Relaxed structures from a DFT study of interstitial O near the interface of amorphous HfO2 on amorphous SiO2

They can include metastable forms and reference structures, such as a clean host or a free molecule. Learned potentials proposed many of the starting structures, and made any amorphous part.

A periodic cell (Hf40O151Si35), relaxed in r2SCAN:
226
Lattice="11 0 0 0 11 0 0 0 24.3671" pbc="T T T"
O 3.808 1.964 0.071
O 6.979 3.628 0.09
Si 7.987 2.348 0.193
Hf 8.019 7.3 0.164
Hf 3.391 10.889 0.183
O 1.343 3.238 0.48
O 0.851 8.861 0.609
Hf 4.307 7.674 0.85
O 7.067 1.218 0.974
O 1.715 0.511 1.095
O 9.319 2.772 1.07
Hf 10.611 4.595 1.159
O 6.231 7.997 1.232
O 8.993 8.616 1.425
Hf 10.934 10.558 1.446
O 8.749 5.74 1.457
Hf 7.282 10.025 1.499
O 3.396 9.315 1.869
O 9.042 0.07 2.031
O 4.052 0.857 1.974
Hf 2.412 2.221 2.063
O 0.664 5.879 2.259
O 3.483 6.731 2.447
O 4.221 3.39 2.548
Hf 5.716 1.924 2.738
O 0.141 1.298 2.918
O 7.404 3.026 2.996
O 0.241 9.189 3.002
O 5.875 10.761 2.966
Hf 9.23 1.85 3.112
O 9.849 4.105 3.231
Hf 7.949 4.979 3.236
Hf 1.665 7.665 3.179
O 1.495 3.462 3.348
O 7.547 9.095 3.33
Hf 9.382 8.324 3.409
Hf 3.749 10.448 3.52
Hf 4.062 5.14 3.683
O 6.031 5.527 3.662
O 2.549 1.014 3.893
Hf 0.412 5.01 4.308
O 8.424 6.674 4.331
O 8.16 0.592 4.375
O 10.966 7.134 4.385
O 2.77 8.748 4.472
O 2.226 5.981 4.557
O 5.376 1.684 4.656
Hf 6.695 10.066 4.873
Hf 1.121 1.952 4.96
O 10.004 2.294 5.155
O 4.704 10.163 5.244
O 3.896 3.886 5.301
O 9.288 9.119 5.326
O 7.692 4.43 5.457
O 6.166 8.146 5.477
O 4.493 6.278 5.571
O 0.304 0.152 5.695
Hf 6.564 6.201 5.738
O 1.29 3.865 5.777
O 10.216 5.305 6.012
Hf 9.214 0.331 6.079
Hf 4.135 8.359 6.136
Hf 9.848 7.303 6.195
Hf 4.455 2.211 6.346
O 2.429 1.643 6.598
Hf 9.14 3.605 6.58
Hf 2.762 5.149 6.567
O 7.314 10.64 6.719
O 8.389 1.835 7.149
O 8.086 6.803 7.067
O 0.474 8.033 7.128
Hf 0.833 10.073 7.249
O 2.784 9.712 7.348
O 3.166 7.011 7.447
O 4.895 0.565 7.533
O 5.928 2.893 7.589
O 9.81 10.318 7.773
O 3.434 3.691 7.92
O 5.091 8.747 7.898
O 0.009 3.056 7.978
O 1.266 5.498 8.017
O 5.861 5.776 8.034
Hf 6.78 0.979 8.222
Hf 1.834 2.245 8.485
O 8.813 4.252 8.479
O 0.894 0.469 8.7
Hf 1.682 7.404 8.789
Hf 7.81 6.043 8.949
Hf 4.034 10.339 8.94
Hf 5.124 4.008 9.229
Hf 10.835 4.632 9.229
O 9.809 6.495 9.259
Hf 4.913 7.367 9.333
O 3.337 1.282 9.486
O 8.442 1.126 9.647
O 0.435 8.94 9.582
O 6.104 10.451 9.592
O 3.193 8.477 9.661
Hf 10.094 10.806 9.74
O 6.945 7.602 9.807
O 3.814 5.776 9.909
O 5.973 2.208 10.044
O 6.877 4.637 10.18
O 1.393 3.532 10.259
O 1.086 6.264 10.491
Hf 7.978 2.917 10.571
O 9.067 9.271 10.659
O 9.844 3.709 10.886
Hf 10.416 7.676 10.891
O 3.998 3.638 11.002
Hf 7.058 9.358 10.995
O 10.833 0.904 11.155
O 3.888 10.579 11.242
O 5.128 8.326 11.285
Hf 4.193 1.665 11.376
Hf 2.602 5.064 11.441
Hf 0.276 2.626 11.886
O 8.967 6.647 11.893
Si 4.175 9.302 12.189
O 7.344 10.893 12.169
O 2.371 1.891 12.327
O 7.843 2.445 12.435
O 0.362 7.888 12.575
O 5.421 1.564 12.896
Si 6.988 1.196 13.045
O 1.038 4.359 12.967
O 3.487 5.914 12.992
O 7.262 8.223 12.988
O 2.916 8.697 12.999
Si 8.391 7.061 13.321
O 5.203 9.748 13.397
Si 1.848 1.443 13.832
O 0.323 1.933 13.773
O 1.971 10.87 13.992
Si 0.06 7.612 14.126
Si 6.155 8.685 14.149
O 7.7 5.867 14.157
O 9.646 4.177 14.25
O 9.456 7.796 14.306
Si 0.246 4.572 14.42
Si 4.319 6.052 14.364
O 5.353 7.321 14.405
Si 2.296 9.359 14.359
O 7.415 0.938 14.583
O 5.067 4.625 14.598
O 0.442 6.152 14.662
O 2.794 2.19 14.886
O 0.963 8.668 14.936
Si 8.405 4.774 15.135
O 7.018 9.407 15.312
O 3.387 9.312 15.549
O 7.223 3.825 15.749
O 3.465 6.303 15.74
O 0.686 3.884 15.816
Si 7.628 10.879 15.762
Si 5.603 3.926 15.966
O 4.938 2.474 16.274
O 9.175 10.919 16.268
Si 3.386 2.026 16.378
O 9.143 5.477 16.39
O 3.091 0.535 16.893
O 0.282 1.439 16.87
Si 3.342 9.961 17.026
O 6.793 0.326 17.067
Si 0.872 2.956 17.122
O 5.064 4.839 17.215
Si 4.209 6.232 17.189
O 2.478 2.937 17.37
O 5.349 7.36 17.407
Si 9.979 0.665 17.472
O 4.753 9.827 17.714
Si 8.96 5.745 17.964
O 2.334 9.122 17.967
O 7.677 6.629 18.204
Si 6.135 10.404 18.199
O 9.118 1.818 18.254
O 3.11 6.54 18.339
O 0.132 3.481 18.475
O 10.249 6.525 18.527
O 7.018 9.085 18.524
Si 6.463 7.564 18.563
O 10.335 10.576 18.623
O 8.684 4.362 18.742
Si 2.6 7.93 19.044
Si 9.651 3.125 19.065
O 5.89 0.264 19.525
O 1.23 7.645 19.788
Si 10.695 7.226 19.907
O 5.915 7.16 20.035
Si 9.813 10.179 20.111
O 3.666 8.44 20.172
O 9.84 8.569 20.234
O 8.32 10.716 20.401
Si 6.95 0.503 20.703
O 9.608 2.916 20.682
O 7.159 2.087 20.804
O 10.534 6.157 21.121
Si 4.733 7.591 21.055
O 10.749 10.903 21.213
Si 8.294 2.868 21.639
O 3.937 6.306 21.625
O 7.7 4.317 22.028
O 6.301 10.973 22.076
O 5.424 8.482 22.243
O 0.726 1.962 22.526
O 2.457 4.243 22.642
Si 0.298 0.365 22.65
O 5.086 4.234 22.721
Si 10.684 6.559 22.688
O 1.005 7.546 22.706
Si 3.79 5.213 22.824
O 1.621 10.34 22.899
O 8.514 2.049 23.039
Si 6.159 9.699 23.03
O 3.031 1.732 23.218
Si 6.59 4.596 23.194
O 9.386 7.354 23.155
Si 1.803 2.909 23.288
O 6.684 6.119 23.642
Si 1.574 8.781 23.554
O 10.819 5.286 23.699
O 3.187 8.738 23.792
O 7.534 9.293 23.777
O 10.389 0.089 23.929
O 3.792 6.019 24.215
O 5.313 10.198 24.347

A periodic cell (Hf40O151Si35), relaxed in r2SCAN:
226
Lattice="11 0 0 0 11 0 0 0 24.3671" pbc="T T T"
O 7.13 3.763 0.067
Si 8.014 2.396 0.178
Hf 8.074 7.39 0.152
Hf 3.376 10.737 0.244
O 1.237 3.248 0.533
O 0.936 8.684 0.751
O 7.011 1.304 0.894
O 4.86 5.496 0.934
Hf 4.414 7.57 0.986
O 9.334 2.793 1.08
Hf 10.608 4.588 1.164
O 6.311 8.082 1.228
O 1.687 0.252 1.287
O 9.064 8.744 1.409
O 8.722 5.851 1.483
Hf 7.262 10.121 1.465
Hf 10.835 10.444 1.465
O 4.005 0.907 1.865
O 3.628 9.322 1.871
O 8.986 0.177 1.97
Hf 2.249 2.105 2.074
O 0.64 5.864 2.283
O 3.346 6.819 2.522
O 4.08 3.331 2.553
Hf 5.643 1.972 2.702
O 0.131 1.322 2.883
O 5.863 10.846 2.933
O 7.366 3.03 2.956
Hf 9.225 1.895 3.116
O 0.14 9.194 3.083
O 9.79 4.131 3.224
Hf 7.887 4.988 3.186
Hf 1.556 7.666 3.21
O 7.525 9.161 3.294
O 1.431 3.437 3.378
Hf 9.294 8.289 3.42
Hf 3.731 10.48 3.508
Hf 4.001 5.127 3.577
O 5.963 5.524 3.604
O 2.536 1.031 3.916
Hf 0.374 4.982 4.334
O 8.309 6.668 4.325
O 8.18 0.604 4.371
O 10.875 7.097 4.398
O 2.722 8.81 4.436
O 5.359 1.714 4.636
O 2.164 5.987 4.578
Hf 6.676 10.116 4.852
Hf 1.115 1.971 5
O 9.999 2.335 5.159
O 4.688 10.197 5.217
O 3.902 3.929 5.27
O 9.238 9.09 5.329
O 7.621 4.425 5.428
O 6.144 8.186 5.435
O 4.461 6.329 5.531
O 0.284 0.164 5.701
Hf 6.526 6.231 5.682
O 1.287 3.875 5.806
O 10.171 5.295 6.035
Hf 9.204 0.335 6.084
Hf 4.111 8.387 6.106
Hf 9.824 7.304 6.227
Hf 4.455 2.251 6.331
Hf 2.77 5.178 6.536
O 2.436 1.655 6.602
Hf 9.059 3.623 6.56
O 7.295 10.655 6.703
O 8.037 6.795 7.049
O 0.472 8.036 7.114
O 8.383 1.831 7.151
O 2.777 9.733 7.328
Hf 0.824 10.077 7.251
O 3.17 7.031 7.442
O 4.884 0.592 7.519
O 5.936 2.911 7.583
O 9.796 10.308 7.77
O 3.439 3.703 7.904
O 5.082 8.764 7.867
O 0.008 3.048 7.99
O 1.268 5.507 8.006
O 5.828 5.779 8.046
Hf 6.765 0.992 8.218
Hf 1.836 2.26 8.484
O 8.794 4.248 8.475
O 0.888 0.477 8.695
Hf 1.681 7.406 8.781
Hf 7.791 6.044 8.936
Hf 4.025 10.354 8.924
Hf 5.113 4.022 9.223
Hf 10.83 4.634 9.204
O 9.796 6.509 9.213
Hf 4.899 7.38 9.303
O 3.333 1.287 9.491
O 8.437 1.132 9.643
O 3.186 8.5 9.644
O 0.432 8.944 9.564
O 6.094 10.458 9.575
Hf 10.086 10.817 9.735
O 6.934 7.612 9.783
O 3.795 5.796 9.907
O 5.969 2.214 10.038
O 6.87 4.643 10.181
O 1.397 3.545 10.254
O 1.071 6.27 10.48
Hf 7.98 2.926 10.564
O 9.062 9.271 10.642
O 9.848 3.712 10.876
Hf 10.412 7.677 10.867
O 3.997 3.648 11
Hf 7.05 9.358 10.973
O 10.831 0.904 11.155
O 5.123 8.33 11.271
O 3.899 10.589 11.25
Hf 4.208 1.671 11.375
Hf 2.599 5.073 11.434
Hf 0.283 2.629 11.875
O 8.976 6.629 11.868
Si 4.182 9.304 12.187
O 7.344 10.885 12.156
O 2.381 1.891 12.322
O 7.857 2.436 12.428
O 0.358 7.904 12.554
O 5.438 1.561 12.901
Si 7.005 1.186 13.04
O 1.042 4.364 12.955
O 3.489 5.911 12.997
O 7.261 8.197 12.956
O 2.926 8.697 13.002
Si 8.397 7.044 13.295
O 5.217 9.733 13.399
Si 1.858 1.439 13.823
O 0.336 1.939 13.767
O 1.976 10.866 13.992
O 7.711 5.851 14.137
Si 0.062 7.617 14.104
Si 6.174 8.663 14.132
O 9.662 4.17 14.261
O 9.455 7.79 14.281
Si 0.26 4.576 14.409
Si 4.326 6.041 14.365
O 5.369 7.305 14.414
Si 2.305 9.356 14.362
O 7.458 0.907 14.572
O 5.069 4.609 14.594
O 0.444 6.158 14.644
O 2.815 2.167 14.882
O 0.965 8.665 14.926
Si 8.411 4.768 15.129
O 7.066 9.369 15.284
O 3.391 9.302 15.558
O 7.234 3.809 15.734
O 3.481 6.293 15.748
Si 7.686 10.836 15.738
O 0.725 3.897 15.801
Si 5.615 3.904 15.954
O 4.965 2.445 16.264
O 9.233 10.883 16.256
Si 3.412 2.001 16.372
O 9.12 5.481 16.396
O 0.323 1.439 16.832
O 3.109 0.516 16.907
Si 3.369 9.942 17.039
O 6.856 0.252 17.052
Si 0.911 2.955 17.095
O 5.08 4.814 17.209
Si 4.216 6.2 17.198
O 2.515 2.931 17.355
Si 10.039 0.646 17.451
O 5.341 7.336 17.459
O 4.781 9.826 17.732
Si 8.952 5.712 17.977
O 2.376 9.087 17.987
O 9.171 1.792 18.235
Si 6.183 10.371 18.203
O 3.107 6.487 18.349
O 7.659 6.569 18.266
O 0.175 3.474 18.45
O 10.239 6.501 18.531
Si 6.451 7.513 18.624
O 7.008 9.034 18.608
O 10.437 10.584 18.616
O 8.716 4.316 18.745
Si 9.708 3.094 19.051
Si 2.606 7.88 19.052
O 5.999 0.302 19.487
O 1.227 7.607 19.784
Si 10.687 7.213 19.903
O 5.888 7.072 20.087
Si 9.923 10.182 20.108
O 3.649 8.357 20.215
O 9.851 8.571 20.201
O 8.461 10.794 20.406
Si 7.057 0.541 20.665
O 9.712 2.877 20.671
O 7.241 2.127 20.788
O 10.513 6.17 21.136
Si 4.736 7.56 21.114
O 10.941 10.791 21.217
Si 8.395 2.878 21.627
O 3.95 6.293 21.794
O 7.845 4.353 21.984
O 6.38 10.991 22.009
O 5.428 8.529 22.224
O 1.002 1.778 22.607
Si 0.451 0.233 22.679
O 2.608 4.03 22.694
O 5.257 4.22 22.699
Si 10.688 6.559 22.702
Si 3.885 5.033 22.804
O 1.082 7.443 22.753
O 8.576 2.069 23.038
Si 6.182 9.752 22.988
O 1.759 10.195 23.037
Si 6.754 4.688 23.148
O 9.483 7.479 23.18
Si 1.984 2.731 23.492
O 6.813 6.245 23.465
O 10.751 5.283 23.703
Si 1.651 8.608 23.685
O 7.549 9.356 23.758
O 3.261 8.521 23.902
O 10.467 10.95 23.897
O 3.146 1.763 24.061
O 3.74 5.754 24.347
O 5.323 10.308 24.26

A periodic cell (Hf40O151Si35), relaxed in r2SCAN:
226
Lattice="11 0 0 0 11 0 0 0 24.3671" pbc="T T T"
Si 8.123 2.316 0.234
O 7.314 3.733 0.248
Hf 8.007 7.33 0.172
Hf 3.345 10.778 0.2
O 1.239 3.286 0.587
O 0.861 8.743 0.663
O 7.083 1.237 0.919
Hf 4.329 7.575 0.857
O 9.453 2.685 1.124
Hf 10.619 4.597 1.171
O 6.228 8.014 1.209
O 1.695 0.292 1.291
O 9.018 8.685 1.397
O 8.747 5.853 1.538
Hf 7.28 10.071 1.475
Hf 10.871 10.447 1.47
O 4.041 0.902 1.841
O 3.504 9.283 1.838
O 9.02 0.103 2.037
Hf 2.308 2.129 2.062
O 0.68 5.849 2.281
O 3.447 6.676 2.421
O 4.18 3.373 2.519
Hf 5.691 1.946 2.706
O 5.866 10.798 2.931
O 0.173 1.292 2.962
O 7.418 2.987 2.99
O 0.187 9.123 3.039
Hf 9.263 1.852 3.152
O 9.835 4.108 3.237
Hf 7.921 4.953 3.229
Hf 1.623 7.618 3.191
O 7.524 9.097 3.299
O 1.508 3.428 3.399
Hf 9.322 8.251 3.399
Hf 3.758 10.444 3.471
O 5.998 5.487 3.629
Hf 4.029 5.092 3.67
O 2.597 1.013 3.909
Hf 0.406 4.964 4.34
O 8.18 0.57 4.388
O 8.354 6.644 4.358
O 10.924 7.074 4.391
O 2.781 8.739 4.419
O 5.386 1.699 4.632
O 2.208 5.969 4.572
Hf 6.694 10.071 4.858
Hf 1.144 1.932 4.985
O 10.021 2.296 5.181
O 4.701 10.165 5.203
O 3.893 3.873 5.305
O 9.266 9.071 5.307
O 7.663 4.402 5.454
O 6.16 8.148 5.459
O 4.492 6.273 5.56
O 0.306 0.129 5.706
Hf 6.56 6.198 5.72
O 1.297 3.849 5.816
O 10.2 5.276 6.037
Hf 9.219 0.304 6.091
Hf 4.132 8.357 6.113
Hf 9.843 7.284 6.209
Hf 4.468 2.196 6.334
O 2.446 1.624 6.611
Hf 9.109 3.591 6.587
Hf 2.771 5.14 6.575
O 7.311 10.619 6.712
O 8.07 6.784 7.069
O 0.48 8.012 7.12
O 8.394 1.807 7.155
O 2.791 9.707 7.329
Hf 0.837 10.052 7.264
O 3.167 7.011 7.434
O 4.903 0.549 7.519
O 5.937 2.879 7.584
O 9.808 10.284 7.778
O 3.444 3.68 7.924
O 5.093 8.735 7.88
O 0.008 3.035 7.998
O 1.277 5.484 8.024
O 5.853 5.762 8.047
Hf 6.781 0.964 8.221
Hf 1.841 2.239 8.488
O 8.803 4.228 8.493
O 0.895 0.46 8.704
Hf 1.693 7.388 8.788
Hf 4.037 10.33 8.93
Hf 7.81 6.031 8.954
Hf 5.128 4.001 9.224
Hf 10.837 4.618 9.228
O 9.81 6.485 9.245
Hf 4.918 7.363 9.322
O 3.346 1.272 9.483
O 8.447 1.115 9.647
O 0.448 8.928 9.567
O 6.105 10.44 9.583
O 3.2 8.477 9.65
Hf 10.096 10.806 9.742
O 6.951 7.597 9.801
O 3.804 5.78 9.904
O 5.98 2.197 10.04
O 6.878 4.63 10.19
O 1.401 3.527 10.263
O 1.086 6.257 10.492
Hf 7.987 2.913 10.567
O 9.077 9.262 10.652
O 9.853 3.702 10.891
Hf 10.428 7.668 10.882
O 4.009 3.635 10.996
Hf 7.067 9.352 10.987
O 10.836 0.896 11.162
O 3.9 10.578 11.241
O 5.135 8.322 11.278
Hf 4.211 1.661 11.372
Hf 2.606 5.058 11.435
Hf 0.287 2.619 11.889
O 8.987 6.636 11.889
Si 4.192 9.301 12.186
O 7.357 10.89 12.156
O 2.384 1.897 12.32
O 7.86 2.439 12.432
O 0.376 7.903 12.562
O 5.44 1.558 12.895
Si 7.008 1.188 13.042
O 1.028 4.363 12.969
O 3.487 5.912 12.987
O 7.278 8.22 12.968
O 2.936 8.699 13.002
Si 8.409 7.065 13.312
O 5.227 9.749 13.389
Si 1.874 1.455 13.831
O 0.342 1.926 13.776
O 2.027 10.886 14.002
Si 0.079 7.632 14.116
Si 6.176 8.68 14.136
O 7.707 5.883 14.155
O 9.651 4.202 14.297
O 9.472 7.81 14.292
Si 0.254 4.593 14.426
Si 4.322 6.061 14.355
O 5.365 7.322 14.385
Si 2.33 9.368 14.364
O 7.449 0.918 14.576
O 5.07 4.636 14.599
O 0.456 6.174 14.66
O 2.817 2.228 14.87
O 0.983 8.689 14.925
Si 8.401 4.808 15.159
O 7.055 9.384 15.297
O 3.425 9.313 15.552
O 3.473 6.331 15.73
O 7.225 3.848 15.762
O 0.71 3.907 15.816
Si 7.657 10.857 15.756
Si 5.607 3.95 15.972
O 4.962 2.49 16.274
O 9.197 10.909 16.29
Si 3.41 2.05 16.361
O 9.081 5.545 16.425
O 3.114 0.554 16.853
O 0.306 1.454 16.854
O 6.794 0.283 17.046
Si 3.352 9.985 17.018
Si 0.9 2.968 17.113
O 5.052 4.863 17.215
Si 4.219 6.27 17.178
O 2.505 2.951 17.361
O 5.387 7.375 17.385
Si 10.015 0.672 17.476
O 4.73 9.854 17.778
O 2.29 9.17 17.922
Si 8.936 5.763 18.012
Si 6.141 10.412 18.218
O 9.155 1.826 18.256
O 3.127 6.617 18.326
O 7.648 6.604 18.367
O 0.174 3.491 18.47
O 10.232 6.565 18.527
Si 6.423 7.562 18.618
O 6.986 9.083 18.603
O 10.408 10.607 18.639
O 8.727 4.357 18.77
Si 2.574 7.999 19.014
Si 9.704 3.124 19.072
O 5.973 0.353 19.5
O 1.223 7.665 19.771
Si 10.688 7.253 19.907
O 5.765 7.152 20.046
O 3.616 8.584 20.131
Si 9.889 10.217 20.132
O 9.858 8.607 20.251
O 8.413 10.798 20.411
Si 7.024 0.564 20.689
O 9.71 2.894 20.69
O 7.24 2.145 20.838
Si 4.607 7.682 21.047
O 10.512 6.171 21.109
O 10.869 10.89 21.238
O 3.627 6.515 21.619
Si 8.412 2.876 21.668
O 4.973 4.533 21.951
O 6.351 10.986 22.027
O 7.903 4.348 22.099
O 5.372 8.529 22.224
O 0.943 1.877 22.638
Si 0.394 0.334 22.693
O 2.487 4.155 22.737
Si 3.683 5.286 22.692
Si 10.628 6.567 22.68
O 0.961 7.545 22.694
O 5.448 3.647 23.047
Si 6.144 9.738 22.995
O 1.708 10.297 22.996
O 8.612 2.037 23.063
O 9.337 7.383 23.125
Si 6.814 4.549 23.295
Si 1.953 2.822 23.507
Si 1.576 8.699 23.604
O 10.764 5.322 23.719
O 6.696 6.085 23.662
O 3.185 8.626 23.831
O 7.502 9.312 23.77
O 10.441 0.017 23.931
O 3.102 1.82 24.07
O 3.922 5.925 24.143
O 5.29 10.285 24.277

A periodic cell (Hf40O151Si35, charge +1, net moment 1 μB), relaxed in r2SCAN:
226
Lattice="11 0 0 0 11 0 0 0 24.3671" pbc="T T T"
Hf 8.134 7.436 0.12
Si 7.968 2.394 0.155
Hf 3.314 10.754 0.234
O 1.084 3.147 0.585
O 6.977 1.312 0.913
O 1.032 8.517 0.917
Hf 4.461 7.688 1.034
O 9.26 2.817 1.091
Hf 10.521 4.595 1.149
O 1.606 0.25 1.284
O 6.38 8.069 1.271
O 9.101 8.767 1.449
O 8.714 5.875 1.513
Hf 7.251 10.137 1.489
Hf 10.78 10.403 1.504
O 3.933 0.953 1.866
O 3.52 9.361 1.904
O 8.973 0.206 1.998
Hf 2.168 2.095 2.102
O 0.643 5.818 2.297
O 4.083 3.415 2.53
O 3.413 6.735 2.476
Hf 5.601 2.002 2.678
O 0.114 1.38 2.92
O 5.812 10.853 2.933
O 7.324 3.054 2.971
Hf 9.184 1.921 3.131
Hf 1.558 7.695 3.093
O 0.132 9.225 3.138
O 9.765 4.132 3.244
Hf 7.853 5.012 3.199
O 7.522 9.201 3.324
Hf 9.278 8.3 3.446
O 1.469 3.426 3.54
Hf 3.709 10.496 3.527
O 5.938 5.546 3.625
Hf 3.969 5.126 3.671
O 2.474 0.997 3.926
Hf 0.343 5.022 4.306
O 8.298 6.684 4.346
O 8.142 0.632 4.394
O 10.886 7.112 4.367
O 2.741 8.765 4.408
O 5.299 1.733 4.615
O 2.163 5.955 4.619
Hf 6.637 10.148 4.863
Hf 1.066 1.894 5.035
O 9.979 2.325 5.177
O 3.827 3.914 5.33
O 4.649 10.227 5.255
O 7.603 4.447 5.436
O 6.112 8.209 5.435
O 9.235 9.095 5.356
O 4.459 6.322 5.58
O 0.253 0.121 5.728
Hf 6.534 6.259 5.712
O 1.254 3.858 5.883
O 10.176 5.299 6.007
Hf 9.173 0.327 6.105
Hf 4.093 8.41 6.116
Hf 9.843 7.319 6.224
Hf 4.444 2.238 6.345
O 2.425 1.646 6.614
Hf 9.042 3.631 6.553
Hf 2.806 5.236 6.602
O 7.267 10.674 6.712
O 8.06 6.814 7.057
O 0.474 8.049 7.127
O 8.387 1.844 7.178
Hf 0.788 10.086 7.324
O 2.744 9.735 7.378
O 4.877 0.602 7.545
O 3.204 7.057 7.495
O 5.927 2.922 7.585
O 0.075 3.164 7.79
O 9.756 10.313 7.804
O 3.434 3.719 7.933
O 5.079 8.788 7.88
O 1.27 5.558 7.987
O 5.847 5.796 8.042
Hf 6.756 1.012 8.244
Hf 1.869 2.265 8.512
O 8.835 4.272 8.466
O 0.805 0.564 8.713
Hf 1.688 7.448 8.807
Hf 7.803 6.068 8.946
Hf 4.044 10.35 8.952
Hf 5.118 4.037 9.241
Hf 10.837 4.685 9.195
O 9.812 6.531 9.226
Hf 4.912 7.39 9.31
O 3.325 1.287 9.496
O 0.441 8.981 9.563
O 6.106 10.475 9.594
O 8.431 1.169 9.66
O 3.197 8.505 9.681
O 6.95 7.635 9.779
Hf 10.041 10.85 9.773
O 3.822 5.799 9.921
O 5.964 2.236 10.048
O 1.371 3.537 10.207
O 6.882 4.663 10.178
O 1.073 6.271 10.466
Hf 7.979 2.954 10.59
O 9.063 9.279 10.669
O 9.86 3.723 10.843
Hf 10.415 7.701 10.891
O 3.979 3.649 11.005
Hf 7.05 9.371 11.013
O 10.801 0.902 11.204
O 3.908 10.595 11.244
O 5.137 8.333 11.27
Hf 4.206 1.677 11.397
Hf 2.607 5.087 11.459
Hf 0.28 2.636 11.881
O 8.982 6.649 11.871
O 7.374 10.932 12.14
Si 4.192 9.309 12.184
O 2.364 1.888 12.309
O 7.856 2.482 12.448
O 0.387 7.883 12.559
O 5.447 1.578 12.901
O 1.054 4.371 12.939
Si 7.018 1.213 13.049
O 3.487 5.928 13.002
O 7.292 8.232 12.973
O 2.942 8.707 13.001
Si 8.415 7.061 13.309
O 5.248 9.759 13.366
Si 1.852 1.437 13.823
O 0.336 1.959 13.768
O 1.952 10.863 13.975
O 7.721 5.871 14.143
Si 0.093 7.607 14.118
Si 6.183 8.692 14.138
O 9.67 4.193 14.234
O 9.487 7.79 14.287
Si 0.27 4.57 14.409
Si 4.339 6.066 14.369
O 5.373 7.333 14.372
Si 2.321 9.365 14.364
O 7.473 0.932 14.57
O 5.085 4.638 14.584
O 0.478 6.147 14.652
O 2.83 2.158 14.861
O 0.996 8.655 14.934
Si 8.423 4.776 15.124
O 7.049 9.406 15.296
O 3.427 9.334 15.539
O 7.246 3.813 15.712
O 0.719 3.864 15.788
O 3.52 6.33 15.759
Si 7.665 10.874 15.756
Si 5.631 3.925 15.945
O 4.983 2.466 16.228
O 9.206 10.882 16.277
Si 3.438 2.015 16.352
O 9.131 5.469 16.398
O 0.338 1.401 16.837
O 3.177 0.533 16.901
O 6.795 0.333 17.034
Si 3.395 9.957 17.031
Si 0.923 2.924 17.086
O 5.096 4.819 17.208
Si 4.294 6.243 17.195
O 2.527 2.931 17.329
O 5.498 7.315 17.364
Si 10.044 0.621 17.463
O 4.796 9.781 17.745
O 2.354 9.131 17.948
Si 9.02 5.678 17.989
O 9.184 1.768 18.244
Si 6.192 10.389 18.179
O 7.794 6.606 18.347
O 0.198 3.444 18.44
O 3.223 6.593 18.36
O 7.126 9.093 18.444
O 10.372 6.38 18.512
Si 6.569 7.574 18.55
O 10.418 10.55 18.627
O 8.745 4.285 18.753
Si 2.635 7.961 19.046
Si 9.74 3.063 19.055
O 5.994 0.225 19.531
O 1.267 7.635 19.789
Si 10.743 7.158 19.87
O 5.946 7.27 20.015
O 9.797 8.457 20.085
Si 9.872 10.066 20.08
O 3.667 8.527 20.176
O 8.428 10.69 20.444
Si 7.065 0.517 20.685
O 7.32 2.097 20.732
O 9.788 2.82 20.671
Si 4.788 7.738 21.036
O 10.57 6.162 21.142
O 10.89 10.562 21.242
Si 8.462 2.825 21.609
O 4.036 6.484 21.719
O 7.947 4.314 21.941
O 6.402 0.116 22.098
O 5.477 8.663 22.183
O 2.037 3.742 22.401
O 5.316 4.368 22.522
O 0.71 1.555 22.732
Si 10.711 6.547 22.703
Si 0.289 10.99 22.73
Si 4.128 5.397 22.903
O 1.143 7.344 22.85
O 8.58 2.031 23.044
Si 6.822 4.689 23.045
Si 6.187 9.837 23.024
O 1.659 10.08 23.141
O 9.576 7.563 23.182
O 2.684 4.697 23.313
O 7.008 6.221 23.431
Si 1.709 2.555 23.504
O 10.637 5.266 23.705
Si 1.677 8.505 23.794
O 7.544 9.403 23.802
O 3.294 8.567 23.935
O 10.31 10.639 23.93
O 2.998 1.715 24.005
O 4.412 6.065 24.332
O 5.298 10.299 24.326
O 7.061 3.739 24.359
